Relaxed structures: I41md TaP(101) on Pm-3m RbCaF3(100)

3 cells of TaP(101) on 3 of RbCaF3(100), with [1-1-1] along [011]; the film is strained by +3.1% and −2.6% in the plane and +0.1% along its normal. The learned potential PET-MAD placed the film on the substrate, for up to three pairs of terminations. DFT then relaxed up to 6 Å on each side of the interface, with the rest of the substrate held and the rest of the film rigid, and the same atoms of each slab alone.

The strained slab of I41md TaP(101) alone (24 P and 24 Ta atoms), relaxed in r2SCAN+rVV10:
48
Lattice="4.4376 4.4376 0 -8.8753 4.4376 0 0 0 25.6" pbc="T T F"
P -4.813 2.824 6.867
P 1.104 4.303 6.867
P -6.292 5.782 6.867
Ta 0.294 2.021 7.466
Ta -1.185 4.979 7.466
Ta -2.664 7.937 7.466
Ta -2.842 2.003 8.134
Ta 3.075 3.482 8.134
Ta -4.322 4.962 8.134
P -0.923 3.242 9.209
P -8.319 4.721 9.209
P -2.402 6.201 9.209
P -3.988 3.292 9.997
P 1.929 4.771 9.997
P -5.468 6.251 9.997
Ta 1.047 2.411 10.523
Ta -6.349 3.891 10.523
Ta -0.432 5.37 10.523
Ta -2.035 2.466 11.323
Ta 3.882 3.946 11.323
Ta -3.514 5.425 11.323
P -0.081 3.671 12.394
P -7.477 5.15 12.394
P -1.56 6.63 12.394
P -3.175 3.735 13.195
P 2.741 5.214 13.195
P -4.655 6.694 13.195
Ta 1.877 2.863 13.703
Ta -5.519 4.343 13.703
Ta 0.397 5.822 13.703
Ta -1.231 2.913 14.519
Ta -8.627 4.392 14.519
Ta -2.71 5.871 14.519
P -5.168 2.662 15.519
P 0.749 4.141 15.519
P -6.647 5.62 15.519
P -0.875 1.23 16.445
P -2.354 4.188 16.445
P -3.834 7.146 16.445
Ta -3.269 1.816 16.92
Ta 2.648 3.295 16.92
Ta -4.748 4.774 16.92
Ta -0.29 3.423 17.547
Ta -7.686 4.902 17.547
Ta -1.769 6.381 17.547
P -4.512 3.088 18.779
P 1.405 4.568 18.779
P -5.992 6.047 18.779

The interface (15 Ca, 45 F, 24 P, 15 Rb and 24 Ta atoms), relaxed in r2SCAN+rVV10:
123
Lattice="4.4376 4.4376 0 -8.8753 4.4376 0 0 0 48" pbc="T T F"
Ca -2.222 2.218 6.691
F -0.003 2.216 6.687
Ca 2.216 2.218 6.691
F -6.664 4.437 6.682
F -2.227 4.437 6.682
F 2.211 4.437 6.682
F -4.441 6.654 6.687
Ca -2.222 6.655 6.691
F -0.003 6.654 6.687
F -2.218 2.219 8.85
Rb -4.441 4.438 8.829
Rb -0.003 4.438 8.829
Rb 4.434 4.438 8.829
F -6.655 6.656 8.85
F -2.218 6.656 8.85
F -4.438 2.219 11.072
Ca -2.219 2.219 11.072
F 0 2.219 11.072
Ca 2.219 2.219 11.072
F -6.657 4.438 11.072
F -2.219 4.438 11.072
F 2.219 4.438 11.072
F -4.438 6.656 11.072
Ca -2.219 6.657 11.072
Rb 0 0 13.291
F -2.219 2.219 13.291
F 2.219 2.219 13.291
Rb -4.438 4.438 13.291
Rb 0 4.438 13.291
F -2.219 6.657 13.291
F -4.438 2.219 15.51
Ca -2.219 2.219 15.51
F 0 2.219 15.51
Ca 2.219 2.219 15.51
F -6.657 4.438 15.51
F -2.219 4.438 15.51
F 2.219 4.438 15.51
F -4.438 6.656 15.51
Ca -2.219 6.657 15.51
Rb 0 0 17.728
F -2.219 2.219 17.728
F 2.219 2.219 17.728
Rb -4.438 4.438 17.728
Rb 0 4.438 17.728
F -2.219 6.657 17.728
F -4.438 2.219 19.947
Ca -2.219 2.219 19.947
F 0 2.219 19.947
Ca 2.219 2.219 19.947
F -6.657 4.438 19.947
F -2.219 4.438 19.947
F 2.219 4.438 19.947
F -4.438 6.656 19.947
Ca -2.219 6.657 19.947
F 2.142 2.15 22.137
Rb 0.012 4.391 22.135
Rb -4.486 4.46 22.144
F -2.319 2.331 22.186
F -2.063 6.606 22.209
Rb -4.433 8.862 22.226
F -4.407 6.603 24.146
F 2.15 4.466 24.187
Ca -2.254 2.232 24.359
F -0.06 2.161 24.368
F -6.691 4.369 24.378
Ca -6.66 6.615 24.371
Ca -2.224 6.619 24.415
F -2.169 4.422 24.491
F -4.445 2.223 24.683
F 2.373 2.421 26.439
Rb 0.215 4.291 26.5
Rb -4.557 8.71 26.745
Rb -4.541 4.475 26.829
F -2.066 3.62 27.812
F -3.27 6.593 27.757
P -0.583 6.142 29.305
P 0.861 3.174 29.425
P -6.546 4.713 29.365
Ta -1.499 3.737 29.78
Ta -2.991 6.846 29.816
Ta 0.036 0.898 30.057
Ta 1.35 5.315 30.646
Ta -4.635 3.801 30.667
Ta -6.043 6.803 30.688
P -2.633 5.068 31.602
P -1.197 2.151 31.724
P -4.1 8 31.72
P -4.238 2.153 32.507
P 1.671 3.656 32.521
P -5.722 5.118 32.519
Ta 0.788 1.286 33.024
Ta -0.694 4.254 33.029
Ta -2.148 7.192 33.025
Ta -2.285 1.348 33.833
Ta -3.75 4.306 33.805
Ta -5.241 7.254 33.829
P -0.328 2.549 34.894
P -7.724 4.028 34.894
P -1.807 5.507 34.894
P -3.422 2.613 35.694
P 2.494 4.092 35.694
P -4.902 5.571 35.694
Ta 1.63 1.741 36.203
Ta -5.766 3.22 36.203
Ta 0.15 4.699 36.203
Ta -1.478 1.79 37.019
Ta -2.957 4.749 37.019
Ta -4.436 7.707 37.019
P 0.502 3.019 38.018
P -6.894 4.498 38.018
P -0.977 5.977 38.018
P -2.601 3.066 38.945
P 3.316 4.545 38.945
P -4.08 6.024 38.945
Ta -4.995 3.652 39.42
Ta 0.922 5.131 39.42
Ta -6.474 6.61 39.42
Ta -0.537 2.3 40.047
Ta -2.016 5.259 40.047
Ta -3.495 8.217 40.047
P 1.157 3.445 41.279
P -6.239 4.925 41.279
P -0.322 6.404 41.279

The interface (15 Ca, 45 F, 24 P, 15 Rb and 24 Ta atoms), relaxed in r2SCAN+rVV10:
123
Lattice="4.4376 4.4376 0 -8.8753 4.4376 0 0 0 48" pbc="T T F"
F -2.221 2.223 6.992
F 2.217 2.223 6.992
F -2.22 6.66 6.992
Rb -4.439 4.436 7.211
Rb -0.002 4.436 7.211
Rb 4.436 4.436 7.211
Ca -2.224 2.217 9.194
F -0.004 2.214 9.227
Ca 2.214 2.217 9.194
F -6.662 4.437 9.231
F -2.224 4.437 9.231
F 2.213 4.437 9.231
F -4.442 6.652 9.227
Ca -2.224 6.655 9.194
F -0.004 6.652 9.227
F -2.218 2.222 11.427
F 2.219 2.222 11.427
F -2.218 6.659 11.427
Rb -4.444 4.434 11.458
Rb -0.006 4.434 11.458
Rb 4.432 4.434 11.458
F -4.438 2.219 13.642
Ca -2.219 2.219 13.642
F 0 2.219 13.642
Ca 2.219 2.219 13.642
F -6.657 4.438 13.642
F -2.219 4.438 13.642
F 2.219 4.438 13.642
F -4.438 6.656 13.642
Ca -2.219 6.657 13.642
Rb 0 0 15.861
F -2.219 2.219 15.861
F 2.219 2.219 15.861
Rb -4.438 4.438 15.861
Rb 0 4.438 15.861
F -2.219 6.657 15.861
F -4.438 2.219 18.08
Ca -2.219 2.219 18.08
F 0 2.219 18.08
Ca 2.219 2.219 18.08
F -6.657 4.438 18.08
F -2.219 4.438 18.08
F 2.219 4.438 18.08
F -4.438 6.656 18.08
Ca -2.219 6.657 18.08
Rb 0 0 20.299
F -2.219 2.219 20.299
F 2.219 2.219 20.299
Rb -4.438 4.438 20.299
Rb 0 4.438 20.299
F -2.219 6.657 20.299
F -4.438 2.219 22.517
Ca -2.219 2.219 22.517
F 0 2.219 22.517
Ca 2.219 2.219 22.517
F -6.657 4.438 22.517
F -2.219 4.438 22.517
F 2.219 4.438 22.517
F -4.438 6.656 22.517
Ca -2.219 6.657 22.517
Rb -0.013 0.018 24.749
F -2.262 2.137 24.718
Rb -4.458 4.441 24.714
Rb 0.012 4.44 24.748
F -6.717 6.585 24.749
F -2.167 6.833 24.728
F -2.236 4.467 26.619
F -4.467 6.618 26.722
F -4.46 2.239 26.94
Ca -2.243 2.243 26.867
Ca 2.181 2.218 26.923
F -0.028 2.301 26.856
F 2.239 4.444 26.876
Ca -2.232 6.677 26.875
F -6.766 4.447 27.133
P -1.115 0.742 29.599
P -2.621 3.739 29.613
P -4.074 6.678 29.607
P 1.745 2.317 30.259
P -5.64 3.787 30.312
P 0.263 5.269 30.304
Ta -0.615 2.892 30.837
Ta -7.996 4.377 30.831
Ta -2.08 5.858 30.85
Ta -3.718 2.941 31.614
Ta 2.193 4.429 31.594
Ta -5.201 5.908 31.594
P -0.273 1.2 32.708
P -1.749 4.154 32.715
P -3.236 7.12 32.714
P 2.562 2.744 33.519
P -4.835 4.224 33.525
P 1.083 5.7 33.53
Ta 0.211 3.341 34.049
Ta -7.188 4.824 34.049
Ta -1.271 6.301 34.049
Ta -2.881 3.402 34.852
Ta 3.036 4.882 34.852
Ta -4.36 6.361 34.852
P 0.562 1.644 35.912
P -0.917 4.602 35.912
P -2.396 7.561 35.912
P -2.477 1.736 36.719
P -3.956 4.694 36.719
P -5.435 7.653 36.719
Ta 1.075 3.811 37.176
Ta -6.321 5.29 37.176
Ta -0.404 6.77 37.176
Ta -0.563 0.905 38.079
Ta -2.042 3.863 38.079
Ta -3.521 6.822 38.079
P 1.44 2.135 38.969
P -5.956 3.614 38.969
P -0.039 5.093 38.969
P -1.68 2.179 40.076
P -3.159 5.137 40.076
P -4.638 8.096 40.076
Ta -4.129 2.712 40.344
Ta 1.788 4.192 40.344
Ta -5.608 5.671 40.344
Ta 0.524 1.489 41.035
Ta -0.955 4.448 41.035
Ta -2.435 7.406 41.035

The strained slab of I41md TaP(101) alone (24 P and 24 Ta atoms), relaxed in r2SCAN+rVV10:
48
Lattice="4.4376 4.4376 0 -8.8753 4.4376 0 0 0 25.6" pbc="T T F"
P -1.2 0.768 7.084
P -2.679 3.727 7.084
P -4.159 6.685 7.084
P 1.67 2.322 7.801
P -5.726 3.802 7.801
P 0.19 5.281 7.801
Ta -0.68 2.903 8.34
Ta -8.076 4.382 8.34
Ta -2.159 5.861 8.34
Ta -3.787 2.961 9.094
Ta 2.13 4.44 9.094
Ta -5.267 5.92 9.094
P -0.347 1.209 10.212
P -1.826 4.167 10.212
P -3.305 7.125 10.212
P 2.488 2.753 11.02
P -4.908 4.232 11.019
P 1.009 5.711 11.02
Ta 0.135 3.352 11.548
Ta -7.261 4.831 11.548
Ta -1.344 6.31 11.548
Ta -2.959 3.41 12.351
Ta 2.958 4.889 12.351
Ta -4.438 6.368 12.351
P 0.485 1.651 13.411
P -0.995 4.61 13.411
P -2.474 7.568 13.411
P -2.555 1.743 14.218
P -4.034 4.702 14.218
P -5.513 7.66 14.218
Ta 0.997 3.819 14.675
Ta -6.399 5.298 14.675
Ta -0.482 6.777 14.675
Ta -0.641 0.912 15.578
Ta -2.12 3.87 15.578
Ta -3.599 6.829 15.578
P 1.362 2.142 16.468
P -6.034 3.621 16.468
P -0.117 5.1 16.468
P -1.758 2.186 17.575
P -3.237 5.145 17.575
P -4.716 8.103 17.575
Ta -4.207 2.72 17.843
Ta 1.71 4.199 17.843
Ta -5.686 5.678 17.843
Ta 0.446 1.497 18.534
Ta -1.033 4.455 18.534
Ta -2.512 7.414 18.534
